Relaxed point defects in OsTeS (P213)

Each is one defect in a periodic cell, named by the atoms that it adds and removes. Nearby atoms may have rearranged, and its site needn't be the most stable one. Unless it was free, the lattice is the bulk crystal's, which may come from another functional.

Os in place of one S atom (Os17S15Te16, charge -1, atomic moments summing to 1.1 μB), loosely relaxed in r2SCAN+rVV10:
48
Lattice="6.0381 -6.0381 -6.0381 6.0381 6.0381 -6.0381 6.0381 -6.0381 6.0381" pbc="T T T"
Te 12.818 -0.783 -9.842
S 11.334 0.699 -8.358
Te 9.818 -2.253 -8.348
S 12.769 -2.313 -6.771
Te 8.287 0.75 -6.815
Os 11.978 -0.1 -6.156
Os 14.99 -2.963 -5.956
Os 8.933 -2.917 -5.97
Os 8.943 3.097 -5.957
Te 11.285 -3.806 -5.286
S 9.767 -0.722 -5.343
Te 12.816 -6.832 -3.789
Te 6.803 -0.81 -3.803
Te 12.816 -0.782 -3.802
S 8.327 2.276 -3.753
S 14.354 -3.758 -3.75
Os 8.321 -3.718 -3.742
Os 9.163 -5.96 -3.13
Os 15.168 -5.945 -3.137
Os 9.136 0.107 -3.116
Os 6.125 2.907 -2.952
Os 6.099 -3.154 -2.926
Os 12.179 -3.136 -2.949
Te 9.799 -8.337 -2.273
S 11.364 -5.343 -2.314
Te 9.794 -2.281 -2.285
Te 3.722 -2.248 -2.268
S 5.304 0.703 -2.326
S 11.34 0.698 -2.33
Te 8.292 -5.27 -0.79
Te 8.278 0.744 -0.776
Te 2.238 0.753 -0.784
S 12.763 -8.341 -0.741
S 6.716 -2.303 -0.707
S 12.769 -2.316 -0.726
Os 11.981 -6.154 -0.116
Os 5.928 -0.112 -0.1
Os 11.976 -0.109 -0.11
Os 8.965 -2.949 0.11
Te 11.293 -9.846 0.733
S 9.752 -6.79 0.689
Te 5.262 -3.798 0.746
Te 11.312 -3.804 0.739
S 3.709 -0.748 0.696
S 9.75 -0.742 0.692
S 8.332 -3.76 2.276
Os 9.109 -5.949 2.91
Os 6.116 -3.145 3.101

Te in place of one Os atom (Os15S16Te17, charge +2), loosely relaxed in r2SCAN+rVV10:
48
Lattice="6.0381 -6.0381 -6.0381 6.0381 6.0381 -6.0381 6.0381 -6.0381 6.0381" pbc="T T T"
Os 9.121 0.118 -9.108
Te 9.814 -2.251 -8.302
Te 14.341 -5.267 -6.799
Te 8.466 -5.225 -6.839
S 6.878 3.459 -6.792
S 12.783 -2.301 -6.733
Te 8.334 0.72 -6.745
Os 12.014 -0.092 -6.152
Os 8.994 -2.922 -5.947
Te 11.339 -3.764 -5.288
Te 5.26 -3.622 -5.252
S 9.785 -0.729 -5.332
Te 5.275 2.24 -5.268
S 15.543 -6.819 -5.183
Te 12.797 -6.747 -3.758
Te 6.794 -0.763 -3.765
Te 12.832 -0.762 -3.784
S 8.369 -3.73 -3.727
S 14.392 -3.731 -3.718
S 8.367 2.291 -3.73
Te 6.844 -6.844 -3.628
Os 9.158 -5.943 -3.117
Os 9.139 0.104 -3.132
Os 12.189 -9.104 -2.969
Os 6.129 -3.113 -2.921
Os 12.176 -3.128 -2.926
Os 6.13 2.91 -2.915
Te 9.817 -8.287 -2.279
S 5.314 -5.307 -2.314
S 11.367 -5.308 -2.3
Te 3.779 -2.258 -2.273
Te 9.818 -2.249 -2.265
S 5.35 0.718 -2.327
Te 8.328 -5.275 -0.759
S 12.803 -8.325 -0.75
S 6.754 -2.274 -0.724
Te 11.895 -0.193 -0.19
Os 11.991 -6.143 -0.08
Os 5.946 -0.076 -0.102
Os 8.969 -8.956 0.089
Os 2.977 -2.954 0.097
Os 8.958 -2.927 0.095
S 9.755 -6.741 0.694
Te 5.343 -3.759 0.704
S 3.739 -0.743 0.701
S 8.356 -3.725 2.299
Os 9.148 -5.937 2.903
S 5.277 -5.173 3.46

Te in place of one Os atom (Os15S16Te17, charge +4), loosely relaxed in r2SCAN+rVV10:
48
Lattice="6.0381 -6.0381 -6.0381 6.0381 6.0381 -6.0381 6.0381 -6.0381 6.0381" pbc="T T T"
Os 9.153 0.102 -9.138
Te 9.809 -2.261 -8.305
Te 8.488 -5.219 -6.852
Te 14.335 -5.262 -6.798
S 6.771 -2.266 -6.752
Te 8.331 0.722 -6.758
S 6.865 3.48 -6.813
S 12.777 -2.307 -6.729
Os 12.007 -0.092 -6.16
Os 8.984 -2.919 -5.934
Te 11.339 -3.77 -5.291
S 9.779 -0.727 -5.339
Te 5.277 2.246 -5.272
S 15.545 -6.817 -5.209
Te 5.252 -3.591 -5.245
Te 12.789 -6.772 -3.751
Te 6.796 -0.752 -3.765
Te 12.852 -0.784 -3.803
S 8.369 -3.727 -3.729
S 14.394 -3.74 -3.718
S 8.364 2.297 -3.728
Te 6.852 -6.849 -3.591
Os 9.155 -5.925 -3.128
Os 9.157 0.1 -3.125
Os 6.144 -3.113 -2.92
Os 12.176 -3.137 -2.923
Os 6.122 2.909 -2.92
Te 9.807 -8.29 -2.276
S 5.324 -5.307 -2.304
S 11.363 -5.323 -2.295
Te 3.777 -2.261 -2.279
Te 9.808 -2.26 -2.274
S 5.355 0.716 -2.33
Te 8.324 -5.268 -0.756
S 6.741 -2.273 -0.713
Te 11.936 -0.151 -0.152
Os 11.99 -6.139 -0.088
Os 5.943 -0.087 -0.1
Os 8.966 -8.951 0.085
Os 2.952 -2.927 0.092
Os 8.957 -2.909 0.094
S 9.759 -6.732 0.69
Te 5.329 -3.762 0.697
S 3.739 -0.723 0.7
S 8.359 -3.734 2.304
Os 9.151 -5.945 2.894
Os 6.133 -3.122 3.121
S 5.269 -5.204 3.433

Te in place of one Os atom (Os15S16Te17, charge +3, atomic moments summing to 0.9 μB), loosely relaxed in r2SCAN+rVV10:
48
Lattice="6.0381 -6.0381 -6.0381 6.0381 6.0381 -6.0381 6.0381 -6.0381 6.0381" pbc="T T T"
Os 9.138 0.109 -9.124
Te 9.81 -2.256 -8.302
Te 14.34 -5.265 -6.801
Te 8.48 -5.22 -6.847
Te 8.335 0.721 -6.753
S 6.87 3.469 -6.801
S 12.777 -2.303 -6.733
Os 12.013 -0.089 -6.156
Os 8.986 -2.918 -5.938
Te 11.337 -3.765 -5.29
S 9.785 -0.728 -5.337
Te 5.273 2.243 -5.271
S 15.546 -6.816 -5.198
Te 5.254 -3.606 -5.247
Te 12.794 -6.76 -3.753
Te 6.797 -0.757 -3.763
Te 12.843 -0.776 -3.796
S 8.366 -3.73 -3.728
S 14.391 -3.737 -3.717
S 8.365 2.295 -3.729
Te 6.85 -6.848 -3.607
Os 9.159 -5.934 -3.125
Os 9.152 0.104 -3.131
Os 6.134 -3.112 -2.92
Os 12.174 -3.134 -2.924
Os 6.123 2.907 -2.92
Te 9.811 -8.29 -2.275
S 5.321 -5.307 -2.31
S 11.366 -5.317 -2.296
Te 3.776 -2.259 -2.275
Te 9.809 -2.256 -2.271
S 5.352 0.715 -2.327
Te 8.329 -5.271 -0.759
S 12.803 -8.315 -0.73
S 6.746 -2.272 -0.718
Te 11.922 -0.171 -0.166
Os 11.994 -6.139 -0.081
Os 5.947 -0.079 -0.098
Os 8.963 -8.954 0.089
Os 2.963 -2.942 0.095
Os 8.955 -2.917 0.096
S 9.759 -6.738 0.69
Te 5.335 -3.759 0.7
S 3.74 -0.733 0.697
S 8.357 -3.729 2.303
Os 9.149 -5.942 2.896
Os 6.141 -3.094 3.094
S 5.277 -5.191 3.444

Te in place of one Os atom (Os15S16Te17, charge +5, atomic moments summing to 0.9 μB), loosely relaxed in r2SCAN+rVV10:
48
Lattice="6.0381 -6.0381 -6.0381 6.0381 6.0381 -6.0381 6.0381 -6.0381 6.0381" pbc="T T T"
Os 9.158 0.099 -9.142
Te 9.81 -2.265 -8.307
Te 8.5 -5.218 -6.854
Te 14.327 -5.26 -6.809
S 6.778 -2.274 -6.76
Te 8.335 0.71 -6.756
S 6.89 3.439 -6.827
S 12.778 -2.307 -6.731
Os 12.007 -0.095 -6.159
Os 8.971 -2.918 -5.938
Te 11.34 -3.768 -5.29
S 9.786 -0.73 -5.334
Te 5.277 2.253 -5.274
S 15.51 -6.818 -5.202
Te 5.248 -3.566 -5.244
Te 6.8 -0.751 -3.765
Te 12.85 -0.78 -3.804
Te 12.783 -6.765 -3.749
S 8.372 -3.73 -3.726
S 14.397 -3.742 -3.719
S 8.367 2.299 -3.73
Te 6.851 -6.848 -3.59
Os 9.158 -5.926 -3.127
Os 9.163 0.104 -3.128
Os 12.175 -9.151 -2.916
Os 6.142 -3.116 -2.927
Os 12.18 -3.132 -2.914
Os 6.123 2.907 -2.923
Te 9.805 -8.294 -2.274
S 5.329 -5.309 -2.297
S 11.358 -5.324 -2.295
Te 3.775 -2.26 -2.282
Te 9.808 -2.258 -2.275
S 5.356 0.714 -2.332
Te 8.324 -5.27 -0.753
S 6.736 -2.27 -0.721
Te 11.929 -0.141 -0.15
Os 11.99 -6.146 -0.085
Os 5.935 -0.086 -0.102
Os 8.96 -8.955 0.086
Os 2.953 -2.917 0.093
Os 8.96 -2.901 0.1
S 9.754 -6.732 0.691
Te 5.331 -3.767 0.698
S 3.748 -0.728 0.713
S 8.36 -3.731 2.307
Os 9.148 -5.944 2.896
S 5.27 -5.198 3.433

S in place of one Os atom (Os15S17Te16, charge +2), loosely relaxed in r2SCAN+rVV10:
48
Lattice="6.0381 -6.0381 -6.0381 6.0381 6.0381 -6.0381 6.0381 -6.0381 6.0381" pbc="T T T"
Te 12.854 -0.809 -9.706
S 11.35 0.716 -8.358
Te 9.794 -2.269 -8.311
Te 8.412 -5.246 -6.828
Te 8.312 0.716 -6.765
S 6.827 3.556 -6.781
S 12.77 -2.314 -6.738
Os 11.996 -0.101 -6.155
Os 8.982 3.081 -5.953
Os 8.962 -2.94 -5.949
Os 14.999 -2.947 -5.949
Te 11.324 -3.779 -5.29
S 9.769 -0.737 -5.343
S 15.628 -6.809 -5.227
Te 12.786 -6.773 -3.766
Te 6.785 -0.767 -3.768
Te 12.789 -0.763 -3.759
S 8.359 -3.736 -3.717
S 14.373 -3.749 -3.721
S 8.354 2.278 -3.736
Os 9.128 -5.955 -3.124
Os 15.156 -5.944 -3.093
Os 9.139 0.087 -3.13
Os 6.11 -3.13 -2.938
Os 12.154 -3.137 -2.922
Os 6.112 2.907 -2.938
Te 9.794 -8.31 -2.281
S 11.35 -5.327 -2.301
Te 3.754 -2.275 -2.278
Te 9.808 -2.258 -2.261
S 5.33 0.709 -2.33
S 12.786 -8.345 -0.75
Te 8.31 -5.281 -0.753
Te 8.313 0.736 -0.753
S 6.731 -2.289 -0.722
Os 11.977 -6.151 -0.081
Os 5.931 -0.092 -0.103
S 12.017 -0.057 -0.024
Os 8.95 -2.925 0.094
S 9.746 -6.756 0.699
Te 5.31 -3.779 0.709
Te 11.311 -3.782 0.74
S 3.714 -0.747 0.692
Te 11.289 -9.712 0.776
S 8.339 -3.74 2.302
Os 9.115 -5.954 2.913
Os 6.123 -3.093 3.08
S 5.286 -5.225 3.566

S in place of one Os atom (Os15S17Te16, charge +4, atomic moments summing to 1.8 μB), loosely relaxed in r2SCAN+rVV10:
48
Lattice="6.0381 -6.0381 -6.0381 6.0381 6.0381 -6.0381 6.0381 -6.0381 6.0381" pbc="T T T"
Os 9.136 0.103 -9.136
Te 9.804 -2.264 -8.314
Te 8.432 -5.233 -6.836
S 6.776 -2.294 -6.774
Te 8.329 0.712 -6.759
S 6.873 3.494 -6.816
S 12.786 -2.306 -6.741
Os 12.004 -0.097 -6.165
Os 15.013 -2.944 -5.955
Os 8.967 -2.931 -5.949
Te 11.342 -3.77 -5.295
Te 5.258 -3.631 -5.252
S 9.786 -0.732 -5.338
S 15.599 -6.809 -5.216
Te 12.787 -6.767 -3.767
Te 6.797 -0.757 -3.77
Te 12.818 -0.753 -3.777
Te 6.837 -6.833 -3.65
S 8.376 -3.723 -3.724
S 14.392 -3.742 -3.722
S 8.366 2.293 -3.733
Os 9.145 -5.934 -3.14
Os 9.158 0.097 -3.124
Os 12.178 -9.141 -2.927
Os 6.13 -3.132 -2.939
Os 12.173 -3.121 -2.914
Os 6.121 2.921 -2.947
Te 9.803 -8.296 -2.282
S 5.315 -5.316 -2.311
S 11.356 -5.322 -2.302
Te 3.768 -2.264 -2.285
Te 9.817 -2.249 -2.262
S 5.348 0.72 -2.332
Te 8.319 -5.276 -0.759
Te 8.317 0.741 -0.75
S 6.736 -2.273 -0.729
Os 11.982 -6.156 -0.086
Os 5.935 -0.085 -0.109
S 12.039 -0.019 -0.009
Os 2.951 -2.926 0.091
Os 8.968 -2.912 0.096
S 9.752 -6.746 0.696
Te 5.329 -3.774 0.702
Te 11.322 -3.775 0.739
S 3.737 -0.729 0.697
S 8.358 -3.73 2.303
Os 9.132 -5.943 2.911
S 5.277 -5.207 3.511

S in place of one Os atom (Os15S17Te16, charge +3, atomic moments summing to 0.9 μB), loosely relaxed in r2SCAN+rVV10:
48
Lattice="6.0381 -6.0381 -6.0381 6.0381 6.0381 -6.0381 6.0381 -6.0381 6.0381" pbc="T T T"
S 11.346 0.728 -8.356
Te 9.802 -2.261 -8.311
Te 14.363 -5.297 -6.776
Te 8.423 -5.236 -6.833
S 6.772 -2.279 -6.768
Te 8.325 0.726 -6.764
S 6.85 3.559 -6.791
S 12.783 -2.308 -6.738
Os 12.006 -0.095 -6.164
Os 15.013 -2.939 -5.951
Os 8.975 -2.932 -5.949
Te 11.336 -3.774 -5.291
Te 5.261 -3.658 -5.256
S 9.777 -0.731 -5.34
S 15.64 -6.802 -5.227
Te 12.791 -6.774 -3.772
Te 6.793 -0.755 -3.768
Te 12.821 -0.769 -3.777
S 8.372 -3.719 -3.726
S 14.386 -3.743 -3.719
S 8.363 2.291 -3.734
Te 6.837 -6.834 -3.645
Os 9.142 -5.936 -3.143
Os 15.167 -5.937 -3.095
Os 9.159 0.095 -3.118
Os 12.176 -9.15 -2.919
Os 6.128 -3.123 -2.935
Os 12.169 -3.132 -2.924
Os 6.121 2.923 -2.95
Te 9.802 -8.297 -2.281
S 11.361 -5.327 -2.299
Te 3.766 -2.266 -2.282
Te 9.822 -2.254 -2.26
S 5.346 0.724 -2.33
Te 8.321 -5.273 -0.76
S 6.743 -2.276 -0.722
Os 11.986 -6.142 -0.083
Os 5.941 -0.086 -0.106
S 12.046 -0.038 -0.024
Os 2.958 -2.949 0.087
Os 8.964 -2.919 0.09
S 9.757 -6.745 0.695
Te 5.328 -3.765 0.702
Te 11.326 -3.77 0.73
S 3.727 -0.738 0.682
S 8.357 -3.732 2.3
Os 9.131 -5.941 2.908
S 5.276 -5.21 3.499

S in place of one Os atom (Os15S17Te16, charge +5, atomic moments summing to 0.9 μB), loosely relaxed in r2SCAN+rVV10:
48
Lattice="6.0381 -6.0381 -6.0381 6.0381 6.0381 -6.0381 6.0381 -6.0381 6.0381" pbc="T T T"
Os 9.137 0.107 -9.134
Te 9.804 -2.266 -8.316
Te 8.328 0.693 -6.752
S 6.902 3.422 -6.84
S 12.788 -2.308 -6.736
Os 12.001 -0.101 -6.164
S 18.07 -6.028 -6.029
Os 8.954 -2.935 -5.954
Os 15.014 -2.946 -5.956
Te 11.342 -3.77 -5.296
S 9.79 -0.739 -5.329
S 15.574 -6.813 -5.206
Te 5.259 -3.612 -5.246
Te 12.783 -6.759 -3.765
Te 6.795 -0.756 -3.769
Te 12.822 -0.755 -3.778
S 8.377 -3.72 -3.72
S 14.399 -3.74 -3.726
S 8.364 2.303 -3.734
Te 6.835 -6.829 -3.645
Os 9.146 -5.934 -3.143
Os 9.164 0.106 -3.125
Os 12.17 -9.136 -2.926
Os 6.129 -3.131 -2.936
Os 12.185 -3.122 -2.909
Os 6.123 2.922 -2.945
Te 9.797 -8.296 -2.279
S 5.316 -5.314 -2.307
S 11.348 -5.326 -2.301
Te 3.769 -2.255 -2.29
Te 9.824 -2.244 -2.265
S 5.35 0.722 -2.333
Te 8.317 -5.278 -0.755
Te 8.314 0.744 -0.753
Te 2.4 0.801 -0.801
S 12.817 -8.335 -0.744
S 6.733 -2.266 -0.731
Os 11.983 -6.17 -0.085
Os 5.928 -0.086 -0.108
Os 2.948 -2.918 0.085
Os 8.972 -2.907 0.096
S 9.752 -6.745 0.695
Te 5.33 -3.776 0.693
Te 11.322 -3.777 0.743
S 3.75 -0.735 0.709
S 8.356 -3.728 2.305
Os 9.131 -5.936 2.91
S 5.27 -5.194 3.483

S in place of one Te atom (Os16S17Te15, charge +2), loosely relaxed in r2SCAN+rVV10:
48
Lattice="6.0381 -6.0381 -6.0381 6.0381 6.0381 -6.0381 6.0381 -6.0381 6.0381" pbc="T T T"
Te 12.817 -0.767 -9.793
Os 9.135 0.111 -9.119
Os 12.163 -3.124 -8.941
Te 9.801 -2.253 -8.307
Te 8.321 -5.284 -6.79
Te 14.371 -5.281 -6.755
Te 8.327 0.762 -6.752
S 6.735 -2.276 -6.727
S 12.774 -2.286 -6.719
S 6.756 3.772 -6.712
Os 12.014 -0.074 -6.117
Os 8.954 -2.937 -5.882
S 15.823 -6.717 -5.317
Te 11.314 -3.764 -5.252
S 9.806 -0.746 -5.31
Te 5.315 2.289 -5.293
Te 12.817 -6.76 -3.75
S 8.279 -3.799 -3.797
S 14.348 -3.717 -3.694
Te 6.828 -0.772 -3.749
S 8.368 2.26 -3.695
Os 9.134 -5.894 -3.119
Os 3.119 0.106 -3.117
Os 9.222 -0.035 -3.023
Os 12.168 -9.122 -2.922
Os 6.18 -3.132 -2.941
Os 12.025 -3.04 -2.851
Te 9.805 -8.303 -2.263
S 5.345 -5.324 -2.297
S 11.329 -5.287 -2.271
Te 3.769 -2.254 -2.269
S 5.345 0.713 -2.31
S 9.917 -2.146 -2.152
Te 8.32 -5.237 -0.76
S 6.768 -2.252 -0.736
Os 12.002 -6.12 -0.068
Os 5.968 -0.067 -0.084
Os 12.011 -0.074 -0.072
Os 9.049 -2.846 -0.041
Os 8.962 -8.934 0.111
Os 2.96 -2.921 0.096
Te 11.316 -9.804 0.746
S 9.77 -6.736 0.7
Te 5.32 -3.754 0.749
S 3.738 -0.709 0.7
Te 6.768 -6.767 2.293
S 8.381 -3.721 2.274
S 5.365 -5.3 3.754
